Relaxed structures: P63/mmc MoTe2(0001) on R-3m RbLaO2(0001)

2 cells of MoTe2(0001) on 2 of RbLaO2(0001), with [11-20] along [11-20]; the film is strained by +5.0% and +5.0% in the plane and −3.4% along its normal. The learned potential PET-MAD placed the film on the substrate, for up to three pairs of terminations. DFT then relaxed up to 6 Å on each side of the interface, with the rest of the substrate held and the rest of the film rigid, and the same atoms of each slab alone.

The interface (6 La, 8 Mo, 12 O, 6 Rb and 16 Te atoms), relaxed in r2SCAN+rVV10:
48
Lattice="-1.8612 3.2237 0 -5.5835 -3.2237 0 0 0 60.48" pbc="T T F"
Rb -3.918 -0.114 7.178
O -1.978 -1.141 8.946
O -5.531 -1.044 9.138
La -1.863 1.077 10.072
La -3.742 -2.157 10.305
O -3.683 0.024 11.447
O -1.928 3.184 11.364
Rb -5.583 -1.075 13.418
Rb -1.861 -1.075 13.418
O -3.722 -2.149 15.471
O -1.861 1.075 15.471
La -3.722 0 16.663
La 0 0 16.663
O -5.583 -1.075 17.855
O -1.861 -1.075 17.855
Rb -3.722 -2.149 19.908
Rb -1.861 1.075 19.908
O -3.765 -0.026 21.876
O -7.373 0.039 21.972
La -3.707 2.156 23.014
La -5.585 -1.077 23.268
O -1.927 1.035 24.167
O -5.458 1.144 24.348
Rb -3.537 0.103 26.153
Te -1.621 1.211 29.338
Te -5.354 1.204 29.355
Mo -7.218 0.129 31.064
Mo -3.482 0.136 31.062
Te -5.347 1.208 32.792
Te -1.626 1.208 32.796
Te -7.206 0.136 36.23
Te -3.484 0.136 36.23
Mo -5.343 1.21 37.971
Mo -1.621 1.21 37.971
Te -7.203 0.137 39.713
Te -3.481 0.137 39.713
Te -5.343 1.212 43.112
Te -1.621 1.212 43.112
Mo -7.205 0.138 44.852
Mo -3.482 0.138 44.852
Te -5.343 1.211 46.591
Te -1.62 1.211 46.591
Te -7.211 0.132 49.936
Te -3.488 0.132 49.936
Mo -5.348 1.207 51.67
Mo -1.626 1.207 51.67
Te -7.208 0.132 53.408
Te -3.485 0.132 53.408

The strained slab of P63/mmc MoTe2(0001) alone (8 Mo and 16 Te atoms), relaxed in r2SCAN+rVV10:
24
Lattice="-1.8612 3.2237 0 -5.5835 -3.2237 0 0 0 38.4" pbc="T T F"
Te -3.477 -2.006 7.202
Te -1.616 1.218 7.202
Mo -5.337 -3.078 8.94
Mo -3.476 0.145 8.94
Te -3.475 -2.003 10.674
Te -1.614 1.22 10.674
Te -5.344 -3.081 14.02
Te -3.482 0.143 14.02
Mo -3.481 -2.007 15.762
Mo -1.62 1.217 15.762
Te -5.341 -3.08 17.503
Te -3.479 0.144 17.503
Te -3.481 -2.005 20.902
Te -1.619 1.219 20.902
Mo -5.342 -3.079 22.642
Mo -3.481 0.145 22.642
Te -3.48 -2.006 24.381
Te -1.619 1.218 24.381
Te -5.348 -3.085 27.727
Te -3.487 0.139 27.727
Mo -3.486 -2.01 29.46
Mo -1.625 1.214 29.46
Te -5.345 -3.085 31.198
Te -3.484 0.139 31.198
